Relaxed structures from a DFT study of Sb on W's site in W (Im-3m)

They can include metastable forms and reference structures, such as a clean host or a free molecule. Learned potentials proposed many of the starting structures, and made any amorphous part.

A periodic cell (SbW215), relaxed in r2SCAN:
216
Lattice="-9.507 9.507 9.507 9.507 -9.507 9.507 9.507 9.507 -9.507" pbc="T T T"
W 7.888 7.888 -7.888
W 6.336 6.336 -6.336
W 9.507 6.33 -6.33
W 6.33 9.507 -6.33
W 4.753 4.753 -4.753
W 7.923 4.754 -4.754
W 11.091 4.754 -4.754
W 4.754 7.923 -4.754
W 4.754 11.091 -4.754
W 7.921 7.921 -4.744
W 3.171 3.171 -3.171
W 6.336 3.168 -3.168
W 9.507 3.168 -3.168
W 12.678 3.168 -3.168
W 3.168 6.336 -3.168
W 6.339 6.339 -3.171
W 9.507 6.337 -3.167
W 3.168 9.507 -3.168
W 6.337 9.507 -3.167
W 3.168 12.678 -3.168
W 1.619 1.619 -1.619
W 4.763 1.586 -1.586
W 7.923 1.584 -1.584
W 11.091 1.584 -1.584
W 14.251 1.586 -1.586
W 1.586 4.763 -1.586
W 4.753 4.753 -1.584
W 7.922 4.753 -1.585
W 11.092 4.753 -1.585
W 1.584 7.923 -1.584
W 4.753 7.922 -1.585
W 7.923 7.923 -1.584
W 1.584 11.091 -1.584
W 4.753 11.092 -1.585
W 1.586 14.251 -1.586
Sb 0 0 0
W 3.169 0 0
W 6.331 0 0
W 9.507 0 0
W 12.683 0 0
W 15.845 0 0
W 0 3.169 0
W 3.177 3.177 0
W 6.34 3.17 0
W 9.507 3.169 0
W 12.674 3.17 0
W 0 6.331 0
W 3.17 6.34 0
W 6.339 6.339 0
W 9.507 6.338 0
W 0 9.507 0
W 3.169 9.507 0
W 6.338 9.507 0
W 0 12.683 0
W 3.17 12.674 0
W 0 15.845 0
W 1.619 -1.619 1.619
W 4.763 -1.586 1.586
W 7.923 -1.584 1.584
W 11.091 -1.584 1.584
W 14.251 -1.586 1.586
W -1.619 1.619 1.619
W 1.619 1.619 1.619
W 4.763 1.586 1.586
W 7.923 1.584 1.584
W 11.091 1.584 1.584
W 14.251 1.586 1.586
W -1.586 4.763 1.586
W 1.586 4.763 1.586
W 4.753 4.753 1.584
W 7.922 4.753 1.585
W 11.092 4.753 1.585
W -1.584 7.923 1.584
W 1.584 7.923 1.584
W 4.753 7.922 1.585
W 7.923 7.923 1.584
W -1.584 11.091 1.584
W 1.584 11.091 1.584
W 4.753 11.092 1.585
W -1.586 14.251 1.586
W 1.586 14.251 1.586
W 3.171 -3.171 3.171
W 6.336 -3.168 3.168
W 9.507 -3.168 3.168
W 12.678 -3.168 3.168
W 0 0 3.169
W 3.177 0 3.177
W 6.34 0 3.17
W 9.507 0 3.169
W 12.674 0 3.17
W -3.171 3.171 3.171
W 0 3.177 3.177
W 3.171 3.171 3.171
W 6.336 3.168 3.168
W 9.507 3.168 3.168
W 12.678 3.168 3.168
W -3.168 6.336 3.168
W 0 6.34 3.17
W 3.168 6.336 3.168
W 6.339 6.339 3.171
W 9.507 6.337 3.167
W -3.168 9.507 3.168
W 0 9.507 3.169
W 3.168 9.507 3.168
W 6.337 9.507 3.167
W -3.168 12.678 3.168
W 0 12.674 3.17
W 3.168 12.678 3.168
W 7.921 7.921 4.744
W 4.753 -4.753 4.753
W 7.923 -4.754 4.754
W 11.091 -4.754 4.754
W 1.586 -1.586 4.763
W 4.753 -1.584 4.753
W 7.922 -1.585 4.753
W 11.092 -1.585 4.753
W -1.586 1.586 4.763
W 1.586 1.586 4.763
W 4.753 1.584 4.753
W 7.922 1.585 4.753
W 11.092 1.585 4.753
W -4.753 4.753 4.753
W -1.584 4.753 4.753
W 1.584 4.753 4.753
W 4.753 4.753 4.753
W 7.923 4.754 4.754
W 11.091 4.754 4.754
W -4.754 7.923 4.754
W -1.585 7.922 4.753
W 1.585 7.922 4.753
W 4.754 7.923 4.754
W -4.754 11.091 4.754
W -1.585 11.092 4.753
W 1.585 11.092 4.753
W 4.754 11.091 4.754
W 6.336 -6.336 6.336
W 9.507 -6.33 6.33
W 3.168 -3.168 6.336
W 6.339 -3.171 6.339
W 9.507 -3.167 6.337
W 0 0 6.331
W 3.17 0 6.34
W 6.339 0 6.339
W 9.507 0 6.338
W -3.168 3.168 6.336
W 0 3.17 6.34
W 3.168 3.168 6.336
W 6.339 3.171 6.339
W 9.507 3.167 6.337
W -6.336 6.336 6.336
W -3.171 6.339 6.339
W 0 6.339 6.339
W 3.171 6.339 6.339
W 6.336 6.336 6.336
W 9.507 6.33 6.33
W -6.33 9.507 6.33
W -3.167 9.507 6.337
W 0 9.507 6.338
W 3.167 9.507 6.337
W 6.33 9.507 6.33
W 7.888 -7.888 7.888
W 4.754 -4.754 7.923
W 7.921 -4.744 7.921
W 1.584 -1.584 7.923
W 4.753 -1.585 7.922
W 7.923 -1.584 7.923
W -1.584 1.584 7.923
W 1.584 1.584 7.923
W 4.753 1.585 7.922
W 7.923 1.584 7.923
W 7.921 4.744 7.921
W -4.754 4.754 7.923
W -1.585 4.753 7.922
W 1.585 4.753 7.922
W 4.754 4.754 7.923
W -7.888 7.888 7.888
W -4.744 7.921 7.921
W -1.584 7.923 7.923
W 1.584 7.923 7.923
W 4.744 7.921 7.921
W 7.888 7.888 7.888
W 6.33 -6.33 9.507
W 3.168 -3.168 9.507
W 6.337 -3.167 9.507
W 0 0 9.507
W 3.169 0 9.507
W 6.338 0 9.507
W -3.168 3.168 9.507
W 0 3.169 9.507
W 3.168 3.168 9.507
W 6.337 3.167 9.507
W -6.33 6.33 9.507
W -3.167 6.337 9.507
W 0 6.338 9.507
W 3.167 6.337 9.507
W 6.33 6.33 9.507
W 4.754 -4.754 11.091
W 1.584 -1.584 11.091
W 4.753 -1.585 11.092
W -1.584 1.584 11.091
W 1.584 1.584 11.091
W 4.753 1.585 11.092
W -4.754 4.754 11.091
W -1.585 4.753 11.092
W 1.585 4.753 11.092
W 4.754 4.754 11.091
W 3.168 -3.168 12.678
W 0 0 12.683
W 3.17 0 12.674
W -3.168 3.168 12.678
W 0 3.17 12.674
W 3.168 3.168 12.678
W 1.586 -1.586 14.251
W -1.586 1.586 14.251
W 1.586 1.586 14.251
W 0 0 15.845
